Relaxed surfaces of CdZnSe2 (P-4m2)

Miller indices refer to the conventional cell with roughly a = 4.2 Å, c = 6.0 Å. A slab's termination, or an adsorbate's site, needn't be the most stable one. Unless it was free, the lattice is the bulk crystal's, which may come from another functional.

A (112) slab (7 Cd, 14 Se and 7 Zn atoms), relaxed in r2SCAN+rVV10:
28
Lattice="5.8028 0 0 0 8.268 0 0 0 26.9687" pbc="T T F"
Se 4.434 2.008 6.911
Se 4.173 6.378 7.12
Zn 5.457 0.023 7.735
Cd 5.481 4.234 7.659
Cd 3.037 2.142 9.124
Zn 2.983 6.274 9.233
Se 1.518 8.257 9.235
Se 1.542 4.293 9.441
Se 4.416 6.221 11.266
Cd 0.074 0.136 11.431
Se 4.37 2.282 11.448
Zn 0.063 4.234 11.417
Se 1.523 4.192 13.377
Zn 2.983 2.22 13.484
Cd 3.011 6.354 13.484
Se 1.523 0.249 13.592
Se 4.37 2.159 15.521
Cd 0.074 4.305 15.538
Zn 0.063 0.207 15.552
Se 4.416 6.488 15.703
Se 1.542 0.148 17.528
Se 1.518 4.452 17.733
Zn 2.983 6.435 17.735
Cd 3.037 2.299 17.845
Zn 5.457 4.418 19.234
Cd 5.481 0.207 19.31
Se 4.173 6.33 19.848
Se 4.434 2.433 20.057

A (100) slab (4 Cd, 8 Se and 4 Zn atoms), relaxed in r2SCAN+rVV10 with the first 8 atoms held:
16
Lattice="4.1032 0 0 0 5.8896 0 0 0 28.7412" pbc="T T F"
Zn 2.052 2.945 11.293
Se 0 4.283 11.293
Cd 0 0 13.345
Se 2.052 1.606 13.345
Zn 2.052 2.945 15.396
Se 0 4.283 15.396
Cd 0 0 17.448
Se 2.052 1.606 17.448
Se 0 4.318 6.912
Zn 2.052 3.3 7.638
Cd 0 5.787 9.088
Se 2.052 1.55 9.277
Se 0 4.254 19.516
Zn 2.052 2.882 19.591
Cd 0 0.369 21.122
Se 2.052 1.762 21.738

A (001) slab (6 Cd, 12 Se and 6 Zn atoms), relaxed in r2SCAN+rVV10:
24
Lattice="5.8028 0 0 0 5.8028 0 0 0 32.0489" pbc="T T F"
Zn 2.901 0 8.251
Se 4.492 1.591 8.34
Se 1.311 4.212 8.34
Cd 0 0 10.029
Cd 2.901 2.901 10.029
Se 1.459 1.443 11.678
Se 4.344 4.36 11.678
Zn 2.901 0 13.043
Zn 0 2.901 13.021
Se 4.356 1.455 14.387
Se 1.446 4.348 14.387
Cd 0 0 16.024
Cd 2.901 2.901 16.024
Se 1.455 1.446 17.662
Se 4.348 4.356 17.662
Zn 2.901 0 19.028
Zn 0 2.901 19.006
Se 4.36 1.459 20.37
Se 1.443 4.344 20.37
Cd 0 0 22.02
Cd 2.901 2.901 22.02
Se 1.591 1.311 23.709
Se 4.212 4.492 23.709
Zn 0 2.901 23.798

A (100) slab (6 Cd, 12 Se and 6 Zn atoms), relaxed in r2SCAN+rVV10 with the first 8 atoms held:
24
Lattice="4.1032 0 0 0 5.8896 0 0 0 36.9477" pbc="T T F"
Zn 2.052 2.945 15.396
Se 0 4.283 15.396
Cd 0 0 17.448
Se 2.052 1.606 17.448
Zn 2.052 2.945 19.5
Se 0 4.283 19.5
Cd 0 0 21.551
Se 2.052 1.606 21.551
Se 0 4.289 6.846
Zn 2.052 3.288 7.604
Cd 0 5.799 8.988
Se 2.052 1.544 9.251
Se 0 4.274 11.184
Zn 2.052 2.917 11.304
Se 2.052 1.596 13.348
Cd 0 5.848 13.28
Zn 2.052 2.918 23.641
Se 0 4.265 23.612
Se 2.052 1.626 25.729
Cd 0 5.872 25.668
Se 0 4.275 27.767
Zn 2.052 2.909 27.868
Cd 0 0.396 29.365
Se 2.052 1.779 30.005

A (112) slab (10 Cd, 20 Se and 10 Zn atoms), relaxed in r2SCAN+rVV10 with the first 10 atoms held:
40
Lattice="5.8028 0 0 0 8.268 0 0 0 33.169" pbc="T T F"
Se 1.451 0.249 13.578
Se 4.352 2.156 15.457
Zn 0 0.184 15.551
Cd 0 4.318 15.551
Se 4.352 6.481 15.645
Se 1.451 0.119 17.524
Cd 2.901 2.282 17.618
Zn 2.901 6.416 17.618
Se 1.451 4.444 17.712
Se 4.352 6.351 19.591
Se 4.381 2.012 6.89
Se 4.11 6.381 7.093
Cd 5.416 4.241 7.65
Zn 5.394 0.021 7.713
Cd 2.972 2.145 9.095
Zn 2.921 6.277 9.206
Se 1.455 8.26 9.216
Se 1.481 4.297 9.426
Se 4.359 6.221 11.233
Cd 0.009 0.142 11.413
Se 4.305 2.285 11.418
Zn 0.004 4.231 11.406
Zn 2.917 2.218 13.449
Se 1.452 4.188 13.374
Cd 2.934 6.354 13.431
Cd 0.033 0.246 19.738
Zn 0.016 4.382 19.72
Se 4.354 2.412 19.795
Zn 2.905 2.369 21.763
Se 1.403 4.315 21.751
Cd 2.91 6.458 21.757
Se 1.457 0.379 21.936
Se 4.382 2.303 23.743
Zn 0.019 0.323 23.963
Se 4.357 6.608 23.953
Cd 0.07 4.455 24.074
Cd 2.514 2.359 25.519
Zn 2.492 6.579 25.456
Se 1.208 0.219 26.076
Se 1.48 4.588 26.279
